Relaxed structures from a DFT study of one Xe atom in hydrogenated amorphous silicon carbonitride (SiCN:H) with 39% H (modelled as Si36N22C28H54)

They can include metastable forms, forms that only their symmetry keeps from distorting, and reference structures, such as a clean host or a free molecule. Many lattices were held, and may come from another functional. Learned potentials proposed many of the starting structures, and made any amorphous part.

A cell of the film with one added Xe (28 C, 54 H, 22 N, 36 Si and 1 Xe atoms), relaxed in r2SCAN+rVV10:
141
Lattice="11.2505 -0.0813 -0.3651 -0.0861 11.3931 0.3412 -0.3669 0.3356 11.7494" pbc="T T T"
Si 6.976 0.388 -0.071
H 10.26 3.974 0.021
Si 10.959 8.02 0.104
H 3.549 0.77 0.197
H 5.904 1.334 0.348
H 8.913 2.864 0.317
C 9.207 3.919 0.298
H 0.155 5.87 0.263
Si 4.01 6.301 0.318
Si 2.52 8.655 0.333
Si 5.42 8.981 0.352
H 9.262 9.59 0.424
N 9.465 8.628 0.673
N 0.99 9.243 0.849
Si 8.141 7.508 0.914
N 2.614 7.074 1.007
N -0.023 6.458 1.078
N 3.909 9.403 1.146
H 9.087 4.316 1.307
H 6.026 5.153 1.277
C 6.601 8.338 1.632
C 5.17 5.689 1.703
H 8.818 11.147 1.67
C 7.743 11.296 1.832
H 9.656 6.223 2.03
Si 1.344 6.673 2.117
H 7.753 0.764 2.169
H 4.578 4.95 2.263
N 8.722 6.57 2.27
Si 0.918 9.527 2.539
Si 5.734 7.088 2.836
H 9.313 9.339 2.781
Si 7.09 9.789 2.754
H -0.079 10.59 2.767
Si 3.935 9.302 2.921
H 10.96 4.585 2.995
N 0.536 7.935 3.095
H 2.01 1.105 3.243
N 2.133 5.662 3.243
H 4.171 2.97 3.354
N 2.394 9.913 3.368
H 5.268 11.348 3.375
H 9.696 1.029 3.531
H 9.373 4.152 3.61
H 1.77 4.795 3.637
N 4.208 7.658 3.573
C 8.628 9.213 3.639
C 5.423 10.273 3.556
Si 8.582 7.347 3.844
C 10.442 4.173 3.863
H 10.762 3.136 3.984
N 6.901 6.975 4.143
C 1.867 0.896 4.309
H 5.305 2.03 4.354
C 4.447 2.715 4.386
Si 3.063 6.597 4.409
C 9.363 0.628 4.495
H 8.307 0.895 4.628
H 0.866 1.261 4.565
H 6.08 4.883 4.556
H 5.45 10.138 4.646
Si 0.32 7.969 4.809
Si 9.53 10.167 4.932
Si 1.801 10.488 4.908
H 6.518 6.926 5.082
C 10.021 6.961 5.106
H 9.924 1.142 5.287
Si 2.999 1.971 5.271
Si 4.989 4.256 5.315
C 0.091 9.804 5.302
Si 10.531 5.181 5.43
N 1.911 7.478 5.376
N 1.922 3.28 5.518
N 3.663 5.404 5.54
H 1.002 2.936 5.782
H 8.313 4.477 6.159
Si 2.333 4.631 6.467
C 9.316 4.452 6.609
H 7.915 9.269 6.552
C 8.997 9.481 6.599
C 2.44 9.995 6.589
H 6.429 2.946 6.744
N 0.773 5.275 6.705
H 5.036 10.71 6.702
N 3.559 1.36 6.835
H 9.569 3.397 6.801
Si 9.898 7.828 6.832
C 5.607 3.646 6.982
H 6.834 6.01 7.042
Si 2.125 8.094 6.97
Si 0.635 9.991 7.119
Si 3.736 11.005 7.38
H 0.701 5.969 7.454
H 8.935 0.579 7.553
H 4.266 7.477 7.617
Si 4.239 2.685 7.823
C 0.435 8.229 7.787
H 6.376 8.401 7.921
Si 6.38 4.995 8.046
C 3.047 4.146 8.116
N 9.033 7.022 8.146
Si 9.323 10.567 8.08
C 3.325 7.438 8.187
Si 9.27 5.28 8.273
H 6.418 11.186 8.431
H 2.166 3.801 8.684
C -0.054 10.685 8.709
H 0.373 0.248 8.772
N 6.05 8.604 8.866
H 6.062 1.768 8.998
H 10.55 5.006 9.002
Si 3.618 5.7 9.043
N 3.82 10.46 9.026
H 8.005 3.426 9.129
C 7.832 4.513 9.136
N 5.352 5.844 9.149
C 5.007 1.858 9.283
Si 3.51 8.761 9.537
Si 0.459 8.972 9.502
C 8.441 9.795 9.528
Si 6.632 10.149 9.47
Si 8.865 7.94 9.657
Si 5.934 7.274 9.987
H 4.979 2.556 10.131
N 10.536 8.148 10.165
Si 4.264 11.618 10.253
H 2.494 1.678 10.416
N 1.979 8.95 10.351
H 8.952 10.272 10.369
H 7.533 1.477 10.785
C 3.02 5.398 10.804
C 2.897 0.797 10.936
Si 7.648 5.105 10.899
H 1.923 5.365 10.853
C 7.626 7.019 10.876
Xe 10.703 1.435 11.006
H 3.372 4.373 11.001
C 4.524 7.952 10.973
C 5.735 10.721 11.056
H 6.328 4.652 11.413
H 1.999 11.47 11.36

A cell of the film with one added Xe (28 C, 54 H, 22 N, 36 Si and 1 Xe atoms), relaxed in r2SCAN+rVV10:
141
Lattice="11.2505 -0.0813 -0.3651 -0.0861 11.3931 0.3412 -0.3669 0.3356 11.7494" pbc="T T T"
Si 7.012 0.368 -0.086
H 9.085 2.806 0.089
C 9.343 3.873 0.096
Si 10.923 8.016 0.13
H 3.554 0.76 0.217
H 6.002 1.398 0.282
H 0.118 5.859 0.303
Si 3.97 6.303 0.338
Si 2.483 8.659 0.356
Si 5.388 8.978 0.374
H 9.215 9.576 0.442
N 9.426 8.618 0.695
Si 8.106 7.491 0.934
N 0.951 9.248 0.87
N 2.577 7.078 1.032
H 9.44 4.196 1.133
N -0.059 6.457 1.111
Xe 1.346 2.753 1.228
N 3.876 9.401 1.168
H 5.984 5.147 1.293
C 5.129 5.684 1.72
C 6.568 8.329 1.651
H 8.809 11.142 1.72
C 7.729 11.285 1.848
H 9.615 6.196 2.046
Si 1.31 6.678 2.146
H 7.714 0.758 2.176
H 4.537 4.944 2.279
N 8.684 6.55 2.287
Si 0.887 9.534 2.562
H 9.286 9.33 2.8
Si 7.064 9.78 2.769
H -0.097 10.61 2.789
Si 5.7 7.08 2.856
Si 3.905 9.298 2.943
H 10.948 4.588 3.014
N 0.5 7.944 3.12
H 2.088 1.032 3.283
N 2.098 5.674 3.276
H 4.131 2.957 3.378
N 2.365 9.904 3.397
H 5.242 11.346 3.378
H 9.658 1.025 3.55
H 9.343 4.172 3.599
N 4.179 7.657 3.6
C 5.397 10.273 3.568
H 1.748 4.798 3.66
C 8.599 9.203 3.657
C 10.408 4.177 3.869
Si 8.551 7.336 3.86
H 10.716 3.136 3.992
N 6.869 6.967 4.162
C 1.867 0.874 4.339
H 5.276 2.029 4.379
C 4.414 2.709 4.411
Si 3.031 6.601 4.439
C 9.329 0.624 4.515
H 0.857 1.266 4.506
H 6.04 4.885 4.577
H 8.274 0.893 4.655
H 5.427 10.149 4.66
Si 0.287 7.97 4.833
Si 1.773 10.473 4.944
Si 9.497 10.162 4.952
H 6.486 6.926 5.101
C 9.989 6.958 5.124
H 9.897 1.133 5.305
Si 2.972 1.962 5.303
Si 4.95 4.254 5.334
C 0.059 9.804 5.332
Si 10.494 5.178 5.441
N 1.877 7.481 5.404
N 1.888 3.269 5.537
N 3.624 5.4 5.564
H 0.966 2.923 5.794
H 8.264 4.499 6.146
Si 2.294 4.623 6.487
C 9.263 4.455 6.604
H 7.88 9.263 6.569
C 8.961 9.476 6.618
C 2.406 9.986 6.626
N 0.733 5.266 6.72
H 5.002 10.704 6.721
H 6.392 2.948 6.766
H 9.498 3.396 6.794
N 3.53 1.355 6.867
Si 9.863 7.826 6.85
C 5.566 3.645 7
Si 2.088 8.093 6.999
H 6.768 6.025 7.053
Si 0.6 9.994 7.153
Si 3.705 10.999 7.407
H 0.659 5.958 7.471
H 8.894 0.568 7.572
H 4.231 7.48 7.638
Si 4.205 2.683 7.85
C 0.397 8.229 7.814
H 6.363 8.38 7.947
C 3.008 4.143 8.139
Si 6.331 4.999 8.056
Si 9.283 10.557 8.101
N 8.996 7.019 8.162
C 3.291 7.434 8.209
Si 9.222 5.276 8.27
H 6.386 11.174 8.451
H 2.129 3.798 8.709
C -0.096 10.681 8.748
N 6.023 8.589 8.886
H 6.031 1.771 9.028
H 10.505 4.989 8.989
H 7.953 3.425 9.114
C 7.782 4.513 9.127
Si 3.579 5.701 9.061
N 3.794 10.452 9.051
N 5.313 5.833 9.18
H 0.229 11.637 9.172
C 4.974 1.857 9.309
Si 0.421 8.966 9.53
Si 6.597 10.136 9.49
Si 3.475 8.756 9.562
C 8.407 9.786 9.552
Si 8.832 7.93 9.679
Si 5.9 7.263 10.012
H 4.941 2.552 10.158
N 10.502 8.135 10.191
Si 4.233 11.613 10.276
N 1.944 8.948 10.375
H 8.923 10.27 10.387
H 2.481 1.693 10.457
H 7.638 1.354 10.755
C 2.971 5.415 10.814
Si 7.641 5.088 10.897
H 1.874 5.408 10.855
C 7.596 7.001 10.896
C 2.869 0.798 10.963
H 3.296 4.383 11.014
C 4.491 7.95 10.994
C 5.706 10.716 11.076
H 9.944 4.306 11.351
H 1.95 11.495 11.408
H 6.361 4.606 11.482

A cell of the film with one added Xe (28 C, 54 H, 22 N, 36 Si and 1 Xe atoms), relaxed in r2SCAN+rVV10:
141
Lattice="11.2505 -0.0813 -0.3651 -0.0861 11.3931 0.3412 -0.3669 0.3356 11.7494" pbc="T T T"
Si 7.056 0.338 -0.108
H 9.323 2.808 -0.015
C 9.584 3.875 -0.044
Si 10.966 8.01 0.119
H 3.565 0.787 0.218
H 6.035 1.332 0.318
H 0.166 5.854 0.303
Si 3.987 6.313 0.328
Si 2.518 8.675 0.347
Si 5.425 8.966 0.361
H 9.236 9.536 0.377
N 9.464 8.598 0.682
Si 8.15 7.466 0.919
N 0.983 9.257 0.858
H 9.78 4.205 0.975
N 2.61 7.099 1.026
N -0.008 6.456 1.107
H 6.026 5.233 1.191
N 3.918 9.407 1.159
C 6.607 8.3 1.631
H 8.889 10.975 1.583
C 5.161 5.697 1.68
C 7.831 11.19 1.766
H 9.678 6.202 2.029
H 7.924 0.647 2.112
Si 1.358 6.684 2.141
H 4.627 4.897 2.212
N 8.74 6.534 2.273
Si 0.927 9.54 2.551
Xe 7.324 3.134 2.692
Si 7.118 9.75 2.732
Si 5.732 7.071 2.841
H 9.334 9.302 2.796
H -0.067 10.604 2.786
Si 3.95 9.307 2.935
N 0.549 7.948 3.112
H 1.982 1.13 3.288
N 2.168 5.674 3.254
H 5.311 11.351 3.309
H 4.097 2.958 3.411
H 0 4.592 3.448
N 2.407 9.925 3.385
H 9.551 4.395 3.459
C 5.457 10.281 3.529
H 9.678 1.02 3.561
H 1.828 4.799 3.645
N 4.223 7.662 3.602
C 8.638 9.182 3.646
Si 8.592 7.32 3.846
C 10.551 4.213 3.861
H 10.643 3.135 4.016
N 6.912 6.932 4.138
C 1.826 0.9 4.347
H 5.203 2.011 4.431
C 4.367 2.72 4.448
Si 3.067 6.606 4.441
C 9.353 0.603 4.519
H 0.813 1.239 4.594
H 5.987 4.933 4.61
H 5.5 10.189 4.624
H 8.297 0.863 4.663
Si 0.322 7.978 4.823
Si 9.528 10.147 4.941
Si 1.798 10.49 4.927
H 6.528 6.906 5.078
C 10.03 6.963 5.113
H 9.916 1.106 5.317
Si 2.926 1.979 5.333
C 0.09 9.803 5.321
Si 4.928 4.26 5.362
Si 10.548 5.193 5.438
N 1.907 7.487 5.393
N 1.853 3.284 5.587
N 3.614 5.407 5.594
H 0.925 2.954 5.839
H 8.273 4.544 6.061
C 9.262 4.463 6.536
Si 2.292 4.637 6.523
H 7.911 9.253 6.558
C 8.992 9.47 6.608
C 2.435 9.995 6.609
H 9.463 3.396 6.718
H 5.021 10.744 6.713
H 6.394 2.943 6.759
N 0.748 5.301 6.77
Si 9.899 7.827 6.838
N 3.512 1.36 6.884
C 5.572 3.639 7.009
Si 2.122 8.096 6.99
H 6.759 6.028 7.067
Si 0.63 9.998 7.141
Si 3.722 11.01 7.404
H 0.676 6.012 7.502
H 8.915 0.561 7.566
H 4.262 7.46 7.639
C 0.431 8.236 7.804
Si 4.211 2.679 7.862
H 6.415 8.342 7.947
Si 6.344 4.985 8.065
N 9.031 7.012 8.142
Si 9.311 10.552 8.09
C 3.022 4.137 8.161
Si 9.242 5.264 8.214
C 3.319 7.427 8.206
H 6.411 11.146 8.427
H 2.143 3.792 8.732
C -0.068 10.684 8.737
H 0.338 0.248 8.819
H 10.533 4.957 8.902
N 6.057 8.558 8.878
H 6.05 1.751 9.007
N 3.821 10.449 9.044
H 7.991 3.412 9.075
C 7.82 4.5 9.096
Si 3.594 5.692 9.078
N 5.331 5.803 9.208
C 4.999 1.846 9.308
Si 0.455 8.971 9.52
C 8.435 9.773 9.537
Si 6.622 10.114 9.471
Si 3.508 8.753 9.552
Si 8.871 7.919 9.664
Si 5.935 7.238 10.014
H 4.988 2.54 10.159
N 10.54 8.129 10.179
Si 4.253 11.608 10.278
H 2.495 1.696 10.445
N 1.978 8.951 10.366
H 8.95 10.264 10.371
H 7.641 1.373 10.726
C 2.972 5.413 10.83
Si 7.775 5.068 10.872
H 1.874 5.409 10.87
C 7.646 6.978 10.88
C 2.885 0.809 10.966
H 3.297 4.381 11.037
C 4.522 7.943 10.983
H 10.138 4.297 11.12
C 5.735 10.699 11.055
H 1.968 11.505 11.417
H 6.549 4.543 11.529

A cell of the film with one added Xe (28 C, 54 H, 22 N, 36 Si and 1 Xe atoms), relaxed in r2SCAN+rVV10:
141
Lattice="11.2074 -0.1609 0 -0.1613 11.5685 -0.4409 -0.002 -0.445 11.0987" pbc="T T T"
C 5.53 8.327 -0.254
C 0.976 8.099 -0.197
Si 3.732 2.122 -0.018
N 3.336 3.803 0.221
Xe -0.024 4.894 0.246
N 8.1 6.792 0.202
H 0.143 8.727 0.152
N 6.54 10.936 0.241
C 5.618 2.362 0.359
Si 4.618 6.846 0.408
Si 7.406 5.244 0.56
H 1.486 7.651 0.649
H 6.273 0.278 0.738
N 5.662 5.45 0.704
H 10.066 10.621 0.705
N 9.06 10.543 0.816
Si 2.867 11.025 0.843
H 8.54 7.272 0.983
Si 5.796 9.627 1.004
Si 4.856 3.972 1.086
H 5.891 1.782 1.25
N 3.186 1.188 1.333
H 0.642 11.247 1.423
H 2.982 8.084 1.739
N 4.296 10.225 1.663
C 3.64 7.236 1.927
H 0.328 2.191 1.966
N 7.06 9.075 2.034
C 1.431 10.724 1.972
H 1.143 9.67 2.068
C 7.967 4.636 2.243
H 3.022 6.361 2.163
H 7.601 3.612 2.409
H 9.052 4.616 2.379
Si 8.565 9.845 2.36
H 6.899 8.221 2.563
H 10.459 10.959 2.617
H 0.254 4.715 2.688
H 9.52 8.74 2.666
C 4.243 3.615 2.784
H 4.242 7.487 2.798
Si 3.48 1.914 2.943
H 3.502 4.393 3.009
H 7.53 5.265 3.029
H 5.758 1.244 3.313
Si 4.486 10.716 3.333
Si 0.45 2.498 3.416
N 0.463 4.21 3.541
H 5.009 3.666 3.558
C 4.81 0.957 3.789
H 1.269 7.174 3.792
H 5.795 7.43 3.849
N 8.497 10.799 3.917
C 2.007 1.726 4.116
H 9.414 2.093 4.069
H 3.863 6.089 4.15
Si 1.776 -0.193 4.171
N 3.002 10.504 4.248
N 10.301 1.643 4.292
N 5.834 10.066 4.293
Si 10.242 -0.088 4.367
H 7.208 1.892 4.676
C 1.344 6.806 4.827
N 0.259 11.095 4.838
H 5.188 4.704 4.925
Si 5.758 8.442 4.942
Si 0.557 5.101 5.005
Si 7.146 11.057 5.016
H 9.422 5.701 5.054
Si 3.171 6.773 5.24
H 8.211 8.183 5.3
H 0.794 7.526 5.449
Si 5.038 1.269 5.604
C 6.898 1.345 5.576
C 10.069 5.148 5.748
C 4.061 8.363 5.774
Si 2.26 2.522 5.857
H 9.616 4.165 5.918
C 7.344 7.938 5.93
Si 3.439 10.161 5.878
N 1.588 4.134 5.995
H 7.345 4.539 6.015
H 7.285 6.844 6.025
Si 4.924 4.376 6.344
C 4.074 2.643 6.434
H 9.572 1.9 6.576
N 4.718 -0.101 6.706
H 10.071 5.688 6.702
C 3.718 5.795 6.85
H 0.226 2.143 6.892
C 6.755 4.142 6.852
C 7.33 10.642 6.908
Si 0.778 -0.152 6.985
C 1.179 1.646 7.123
Si 7.271 2.335 7.113
C 2.107 10.414 7.151
H 1.674 9.422 7.304
Si 2.116 4.996 7.403
Si 4.222 7.497 7.401
H 10.171 9.707 7.445
C 9.019 1.865 7.522
Si 7.218 8.85 7.56
C 10.368 10.772 7.645
H 7.029 4.742 7.726
H 1.146 6.099 7.678
Si 5.892 -0.18 8
N 5.702 8.117 8.034
Si 8.87 0.114 8.223
Si 4.496 2.28 8.265
H 9.549 2.473 8.266
C 6.184 1.586 8.446
H 0.739 8.825 8.708
H 10.811 10.783 8.657
Si 1.64 2.223 8.808
N 2.096 3.918 8.768
N 3.292 8.121 8.779
Si 3.013 11.029 8.752
N 4.704 3.858 8.95
C 4.818 10.581 8.969
H 6.958 6.222 9.159
H 9.146 8.563 9.242
C 3.194 1.312 9.335
H 5.625 4.092 9.307
C 8.071 8.797 9.328
H 7.933 4.068 9.365
Si 4.834 8.774 9.368
Si 1.867 8.664 9.649
H 3.262 6.608 9.654
H 0.523 1.98 9.762
Si 3.344 4.308 9.902
C 8.391 0.441 10.059
Si 6.984 1.85 10.126
Si 7.219 7.302 10.145
H 5.196 -0.365 10.28
C 7.858 3.53 10.319
H 0.521 6.854 10.313
N 2.422 10.205 10.266
N 3.424 5.903 10.378
H 9.295 0.913 10.488
H 8.9 3.274 10.54
Si 8.028 10.37 10.524

A cell of the film with one added Xe (28 C, 54 H, 22 N, 36 Si and 1 Xe atoms), relaxed in r2SCAN+rVV10:
141
Lattice="11.2074 -0.1609 0 -0.1613 11.5685 -0.4409 -0.002 -0.445 11.0987" pbc="T T T"
C 5.507 8.34 -0.221
C 1.067 7.997 -0.088
Si 3.676 2.124 -0.007
H 0.102 8.48 0.125
N 3.273 3.81 0.228
N 8.044 6.801 0.289
N 6.511 10.951 0.268
C 5.564 2.361 0.372
Si 4.615 6.844 0.431
Si 7.381 5.231 0.605
N 5.641 5.433 0.729
H 10.046 10.635 0.728
H 6.241 0.292 0.762
H 1.608 7.855 0.841
N 9.039 10.566 0.848
Si 2.836 11.005 0.864
Si 5.775 9.64 1.033
Si 4.805 3.97 1.092
H 8.477 7.274 1.077
N 3.157 1.169 1.345
H 5.819 1.786 1.272
H 0.617 11.219 1.451
N 4.272 10.222 1.693
H 0.349 2.089 1.907
H 3.067 8.102 1.875
C 3.695 7.221 1.981
C 1.407 10.7 2
N 7.044 9.103 2.064
H 1.118 9.646 2.096
C 8.01 4.581 2.238
H 3.067 6.357 2.222
H 9.104 4.514 2.263
H 7.619 3.568 2.412
H 0.543 4.645 2.447
Si 8.547 9.878 2.393
H 6.886 8.252 2.6
H 10.441 10.994 2.633
H 9.5 8.774 2.711
C 4.206 3.605 2.791
H 4.365 7.41 2.817
Si 3.472 1.895 2.954
H 3.456 4.367 3.03
H 7.676 5.207 3.075
H 5.758 1.23 3.344
Si 0.487 2.47 3.339
N 0.632 4.183 3.346
Si 4.472 10.713 3.363
H 4.985 3.662 3.552
H 1.438 7.194 3.667
C 4.803 0.952 3.811
Si 1.598 11.362 3.751
H 5.843 7.448 3.891
N 8.483 10.852 3.941
H 9.435 2.151 4.015
C 2.002 1.699 4.117
H 4.028 6.095 4.169
N 10.318 1.701 4.256
H 9.555 5.542 4.334
N 5.831 10.081 4.324
N 2.986 10.495 4.276
Si 10.23 -0.035 4.378
H 7.19 1.908 4.719
C 1.464 6.797 4.692
Si 0.643 5.109 4.805
H 5.24 4.624 4.923
N 0.231 11.12 4.859
Si 5.78 8.462 4.981
Si 7.134 11.079 5.05
Si 3.258 6.77 5.21
C 10.069 5.248 5.257
H 0.884 7.502 5.303
H 8.232 8.215 5.35
Si 5.015 1.269 5.63
C 6.873 1.359 5.615
H 9.583 4.342 5.637
Si 2.232 2.525 5.848
C 4.078 8.371 5.798
N 1.568 4.152 5.926
Si 3.421 10.156 5.908
H 9.919 6.052 5.979
H 7.312 6.859 6.048
C 7.363 7.955 5.972
H 7.368 4.56 6.101
Si 4.94 4.353 6.345
C 4.047 2.642 6.452
H 9.54 1.912 6.603
N 4.693 -0.1 6.735
C 3.761 5.782 6.822
H 0.19 2.159 6.874
C 6.75 4.143 6.908
C 7.308 10.649 6.946
Si 0.752 -0.134 7.006
C 1.142 1.674 7.132
Si 7.249 2.336 7.157
C 2.072 10.407 7.172
Si 2.134 5.019 7.331
H 1.623 9.421 7.329
Si 4.227 7.486 7.415
H 1.256 6.195 7.532
H 10.164 9.715 7.481
C 8.997 1.865 7.554
Si 7.212 8.855 7.604
C 10.351 10.782 7.678
H 6.973 4.733 7.803
Si 5.862 -0.178 8.033
N 5.696 8.117 8.067
Si 8.849 0.117 8.257
Si 4.457 2.274 8.287
H 9.531 2.468 8.297
C 6.153 1.589 8.484
N 2.056 3.979 8.741
Xe 10.014 5.598 8.728
H 10.801 10.798 8.687
Si 1.585 2.282 8.815
N 3.282 8.101 8.789
H 0.711 8.724 8.757
Si 2.959 11.02 8.779
N 4.661 3.85 8.972
C 4.771 10.583 8.995
H 6.924 6.224 9.231
C 3.125 1.317 9.35
H 5.577 4.08 9.345
H 9.128 8.585 9.295
H 7.829 4.032 9.411
Si 4.811 8.774 9.389
C 8.051 8.805 9.378
H 3.286 6.609 9.665
Si 1.853 8.597 9.69
H 0.463 2.118 9.785
Si 3.297 4.323 9.906
C 8.367 0.445 10.091
Si 6.957 1.842 10.17
Si 7.195 7.312 10.205
H 5.151 -0.369 10.31
N 2.379 10.165 10.29
C 7.845 3.515 10.375
N 3.432 5.908 10.395
H 9.267 0.92 10.523
H 8.916 3.315 10.542
H 0.859 6.56 10.605
Si 8.003 10.38 10.559

A cell of the film with one added Xe (28 C, 54 H, 22 N, 36 Si and 1 Xe atoms), relaxed in r2SCAN+rVV10:
141
Lattice="11.2074 -0.1609 0 -0.1613 11.5685 -0.4409 -0.002 -0.445 11.0987" pbc="T T T"
C 5.509 8.356 -0.253
C 1.071 8.011 -0.12
Si 3.676 2.139 -0.038
H 0.104 8.492 0.094
N 3.274 3.825 0.195
N 6.512 10.966 0.237
C 5.564 2.375 0.341
N 8.044 6.816 0.258
Si 4.616 6.859 0.399
Si 7.382 5.246 0.573
H 6.243 0.307 0.731
N 5.641 5.448 0.698
H 10.047 10.648 0.697
H 1.612 7.869 0.809
N 9.04 10.581 0.816
Si 2.837 11.02 0.832
H 8.482 7.288 1.044
Si 5.776 9.655 1.002
Si 4.805 3.985 1.06
H 5.819 1.801 1.241
N 3.156 1.185 1.313
H 0.616 11.222 1.418
N 4.274 10.238 1.662
H 3.072 8.119 1.847
H 0.335 2.103 1.883
C 3.696 7.235 1.949
N 7.046 9.117 2.032
C 1.409 10.71 1.969
H 1.128 9.655 2.068
H 9.104 4.527 2.232
C 8.01 4.596 2.207
H 3.066 6.373 2.189
H 7.618 3.583 2.381
H 0.497 4.663 2.424
Si 8.548 9.894 2.361
H 6.888 8.266 2.568
H 10.445 11.032 2.599
H 9.505 8.794 2.679
C 4.205 3.621 2.758
H 4.369 7.42 2.785
Si 3.471 1.91 2.922
H 3.454 4.383 2.997
H 7.677 5.221 3.044
H 5.757 1.248 3.311
Si 0.483 2.487 3.313
N 0.634 4.199 3.316
Si 4.473 10.73 3.331
H 4.983 3.678 3.52
H 1.441 7.208 3.635
C 4.803 0.969 3.779
H 5.844 7.464 3.859
N 8.485 10.868 3.908
H 9.435 2.179 4.01
C 2 1.714 4.085
H 4.03 6.111 4.138
Si 1.758 -0.192 4.16
N 10.318 1.722 4.241
N 2.987 10.511 4.245
Si 10.23 -0.014 4.348
H 9.55 5.551 4.311
N 5.833 10.098 4.291
H 7.191 1.923 4.686
C 1.466 6.814 4.66
Si 0.644 5.126 4.776
N 0.231 11.134 4.827
H 5.241 4.639 4.891
Si 5.781 8.478 4.949
Si 7.135 11.095 5.017
C 10.072 5.266 5.232
Si 3.26 6.786 5.179
H 0.887 7.52 5.271
H 8.234 8.232 5.319
Si 5.016 1.284 5.598
C 6.874 1.375 5.583
H 9.59 4.364 5.624
Si 2.233 2.54 5.817
C 4.079 8.387 5.766
N 1.571 4.167 5.893
H 9.926 6.076 5.948
C 7.365 7.971 5.94
Si 3.422 10.172 5.876
H 7.314 6.876 6.015
H 7.369 4.575 6.068
Si 4.941 4.368 6.314
C 4.048 2.657 6.42
H 9.542 1.929 6.573
N 4.694 -0.084 6.703
H 0.191 2.174 6.841
C 3.763 5.798 6.79
C 6.751 4.158 6.876
C 7.309 10.664 6.914
Si 0.753 -0.119 6.975
C 1.143 1.689 7.1
Si 7.25 2.352 7.125
C 2.073 10.422 7.14
Si 2.136 5.034 7.299
H 1.625 9.436 7.297
Si 4.229 7.501 7.384
H 10.163 9.73 7.444
C 8.998 1.881 7.524
H 1.257 6.21 7.499
Si 7.213 8.871 7.572
C 10.352 10.796 7.646
H 6.975 4.749 7.77
Si 5.863 -0.163 8.001
N 5.698 8.132 8.035
Si 8.85 0.133 8.225
Si 4.457 2.289 8.255
H 9.532 2.483 8.267
C 6.154 1.604 8.452
N 2.058 3.994 8.709
Xe 10.016 5.611 8.699
H 0.712 8.739 8.726
H 10.801 10.808 8.655
Si 2.96 11.035 8.747
Si 1.586 2.297 8.784
N 3.283 8.117 8.758
N 4.663 3.865 8.94
C 4.773 10.598 8.964
H 6.925 6.239 9.2
C 3.126 1.333 9.318
H 5.578 4.095 9.313
H 9.13 8.6 9.263
C 8.053 8.82 9.347
H 7.827 4.047 9.379
Si 4.813 8.789 9.358
H 3.288 6.625 9.633
Si 1.855 8.612 9.658
H 0.464 2.133 9.754
Si 3.299 4.338 9.874
C 8.368 0.46 10.059
Si 6.957 1.857 10.139
Si 7.196 7.327 10.174
H 5.152 -0.353 10.279
C 7.846 3.53 10.344
N 2.38 10.18 10.258
N 3.434 5.923 10.363
H 9.267 0.936 10.491
H 8.917 3.33 10.509
Si 8.004 10.396 10.528
H 0.864 6.574 10.573
